Relaxed surfaces of Ga4Bi3As (P-43m)

Miller indices refer to the conventional cell with roughly a = 6.3 Å. A slab's termination, or an adsorbate's site, needn't be the most stable one. Unless it was free, the lattice is the bulk crystal's, which may come from another functional.

A (110) slab (3 As, 9 Bi and 12 Ga atoms), relaxed in r2SCAN+rVV10 with the first 8 atoms held:
24
Lattice="6.1492 0 0 0 8.6963 0 0 0 25.4454" pbc="T T F"
Ga 1.456 4.348 11.578
Bi 3.075 2.174 11.693
Bi 3.075 6.522 11.693
Ga 1.456 0 11.808
As 0 0 13.867
Ga 4.693 2.059 13.867
Bi 0 4.348 13.867
Ga 4.693 6.637 13.867
Bi 3.234 2.297 7.022
Bi 3.234 6.399 7.022
Ga 2.084 0 7.868
Ga 1.756 4.348 7.986
Ga 4.609 2.301 9.412
Ga 4.609 6.395 9.412
Bi 6.115 0 9.539
As 6.071 4.348 9.599
Ga 1.335 0 15.993
Bi 3.039 2.131 16.044
Bi 3.039 6.565 16.044
Ga 1.473 4.348 16.153
Ga 5.119 2.251 17.764
Ga 5.119 6.445 17.764
As 0.16 4.348 18.25
Bi 0.313 0 18.546

A (110) slab (6 As, 18 Bi and 24 Ga atoms), relaxed in r2SCAN+rVV10 with the first 24 atoms held:
48
Lattice="8.6963 0 0 0 12.2984 0 0 0 27.5044" pbc="T T F"
Ga 4.348 4.693 11.578
Ga 4.348 10.842 11.578
Bi 2.174 3.075 11.693
Bi 6.522 3.075 11.693
Bi 2.174 9.224 11.693
Bi 6.522 9.224 11.693
Ga 0 4.693 11.808
Ga 0 10.842 11.808
As 0 0 13.867
Bi 4.348 0 13.867
Ga 2.059 1.456 13.867
Ga 6.637 1.456 13.867
As 0 6.149 13.867
Bi 4.348 6.149 13.867
Ga 2.059 7.605 13.867
Ga 6.637 7.605 13.867
Ga 0 4.693 15.926
Ga 0 10.842 15.926
Bi 2.174 3.075 16.041
Bi 6.522 3.075 16.041
Bi 2.174 9.224 16.041
Bi 6.522 9.224 16.041
Ga 4.348 4.693 16.156
Ga 4.348 10.842 16.156
Bi 2.293 9.039 7.064
Bi 6.403 9.039 7.064
Bi 1.913 3.576 7.539
Bi 6.783 3.576 7.539
Ga 0 10.204 7.883
Ga 4.348 10.508 8.02
Ga 4.348 4.483 8.17
Bi 0 5.713 9.251
Ga 2.289 1.575 9.378
Ga 6.407 1.575 9.378
Ga 2.184 7.602 9.426
Ga 6.512 7.602 9.426
Bi 0 0.045 9.534
As 4.348 0.115 9.569
As 4.348 6.355 9.726
Ga 2.182 7.148 17.773
Ga 6.514 7.148 17.773
Ga 2.266 1.04 17.868
Ga 6.43 1.04 17.868
As 4.348 6.016 18.27
As 4.348 12.072 18.277
Bi 0 5.706 18.521
Bi 0 11.943 18.492
Ga 4.348 3.193 18.689

A (100) slab (6 As, 18 Bi and 24 Ga atoms), relaxed in r2SCAN+rVV10:
48
Lattice="6.1492 0 0 0 12.2984 0 0 0 32.9076" pbc="T T F"
Bi 2.674 11.654 7.15
Bi 0.537 9.456 7.151
Ga 4.78 10.688 8.778
Ga 1.681 0.845 9.145
Ga 3.712 5.995 9.181
Ga 1.387 7.838 9.179
Bi 3.109 3.093 9.815
As 6.092 6.188 10.345
As 5.964 12.219 10.416
Bi 3.27 9.217 10.529
Ga 1.475 4.521 11.544
Ga 4.529 1.585 11.66
Ga 1.421 10.827 11.802
Ga 4.797 7.536 12.012
Bi 6.123 3.067 13.303
Bi 3.023 5.989 13.341
Bi 3.049 0.049 13.365
Bi 0.083 9.217 13.52
Ga 1.382 1.446 14.97
Ga 4.711 4.656 14.998
Ga 1.54 7.512 15.024
Ga 4.667 10.858 14.994
Bi 3.042 3.036 16.434
As 0.018 6.131 16.453
Bi 3.107 9.185 16.474
As 6.131 12.28 16.455
Ga 4.609 1.363 17.883
Ga 1.482 4.709 17.914
Ga 4.767 7.595 17.937
Ga 1.438 10.805 17.909
Bi 6.066 3.068 19.387
Bi 3.101 6.198 19.543
Bi 0.026 9.216 19.604
Bi 3.126 12.138 19.567
Ga 1.352 1.387 20.896
Ga 4.729 4.677 21.105
Ga 1.62 7.734 21.247
Ga 4.674 10.67 21.363
Bi 2.879 3.068 22.379
As 0.185 6.07 22.492
As 0.057 0.039 22.563
Bi 3.04 9.242 23.092
Ga 4.762 1.689 23.729
Ga 2.437 12.144 23.727
Ga 4.468 6.994 23.763
Ga 1.369 4.539 24.13
Bi 5.612 3.307 25.756
Bi 3.476 5.504 25.758

A (331) slab (8 As, 24 Bi and 32 Ga atoms), relaxed in r2SCAN+rVV10 with the first 24 atoms held:
64
Lattice="8.6963 0 0 4.3481 18.9531 0 0 0 26.0798" pbc="T T F"
Ga 4.348 11.918 11.313
Ga 2.059 2.573 11.462
Ga 6.637 2.573 11.462
Ga 8.696 11.865 11.537
Bi 4.348 3.99 11.796
As 8.696 3.99 11.796
Bi 6.522 13.467 11.796
Bi 10.87 13.467 11.796
Ga 4.348 17.903 12.724
Ga 2.059 8.558 12.873
Ga 6.637 8.558 12.873
Ga 8.696 17.85 12.948
Bi 2.174 0.499 13.207
Bi 6.522 0.499 13.207
Bi 4.348 9.975 13.207
As 8.696 9.975 13.207
Ga 8.696 4.935 14.134
Ga 6.637 14.543 14.284
Ga 10.755 14.543 14.284
Ga 4.348 4.882 14.358
Bi 2.174 6.484 14.618
Bi 6.522 6.484 14.618
Bi 4.348 15.96 14.618
As 8.696 15.96 14.618
Bi 8.696 5.456 7.311
As 4.348 5.264 7.562
Ga 2.269 3.995 7.802
Ga 6.428 3.995 7.802
Ga 4.348 18.353 7.873
Bi 8.696 11.432 8.796
Bi 1.851 1.54 8.882
Bi 6.845 1.54 8.882
As 4.348 11.181 8.947
Ga 4.348 0.671 9.13
Ga 6.449 9.919 9.185
Ga 10.944 9.919 9.185
Ga 4.348 5.991 9.931
Ga 8.696 5.797 10.037
Bi 8.696 17.11 10.228
As 4.348 17.14 10.316
Bi 2.124 7.482 10.369
Bi 6.573 7.482 10.369
Ga 6.351 15.745 10.444
Ga 11.041 15.745 10.444
Ga 8.696 11.094 15.419
Ga 4.348 10.992 15.743
Ga 2.304 1.482 15.786
Ga 6.392 1.482 15.786
As 4.348 2.943 15.926
Bi 8.696 2.978 16.002
Bi 6.572 12.621 16.268
Bi 10.82 12.621 16.268
Ga 8.696 17.392 16.593
Ga 4.348 17.65 16.718
Bi 8.696 8.79 16.897
Ga 2.473 7.607 17.21
Ga 6.223 7.607 17.21
As 4.348 9.173 17.453
Bi 6.624 18.589 17.833
Bi 10.769 18.589 17.833
Ga 4.348 4.392 17.902
Ga 8.696 4.737 18.063
Bi 2.303 5.628 19.143
Bi 6.393 5.628 19.143

A (211) slab (5 As, 15 Bi and 20 Ga atoms), relaxed in r2SCAN+rVV10 with the first 13 atoms held:
40
Lattice="8.6963 0 0 0 10.6507 0 0 0 27.012" pbc="T T F"
Bi 2.174 0 12.184
Bi 6.522 0 12.184
Ga 2.289 2.71 12.251
Ga 6.407 2.71 12.251
Ga 0 6.26 13.307
Bi 0 3.55 13.44
As 4.348 3.55 13.44
Ga 4.348 6.072 13.44
Bi 2.174 7.1 14.695
Bi 6.522 7.1 14.695
Ga 2.059 9.81 14.761
Ga 6.637 9.81 14.761
Ga 4.348 2.71 15.817
Bi 0.389 10.274 8.082
Ga 6.553 9.405 8.378
As 4.322 10.414 8.45
Ga 4.642 2.109 8.966
Ga 8.537 2.101 8.951
Ga 6.657 6.991 9.386
Bi 2.207 3.37 9.518
Bi 6.586 3.854 9.63
Ga 1.974 6.023 10.14
Ga 0.042 9.687 10.808
Bi 4.349 7.022 10.882
As 8.641 7.141 10.939
Ga 4.325 9.766 10.853
Bi 4.377 0.02 15.922
As 8.679 0.021 15.859
Ga 0.13 2.515 15.987
Bi 6.568 3.842 17
Ga 2.236 6.497 17.427
Bi 2.256 3.369 17.46
Ga 6.429 6.755 17.481
Ga 0.159 9.991 18.243
Ga 4.237 9.747 18.496
As 4.274 7.251 18.601
Ga 6.375 1.907 18.82
Bi 0.048 7.297 18.885
Bi 2.201 0.826 19.4
Bi 6.585 10.279 19.997
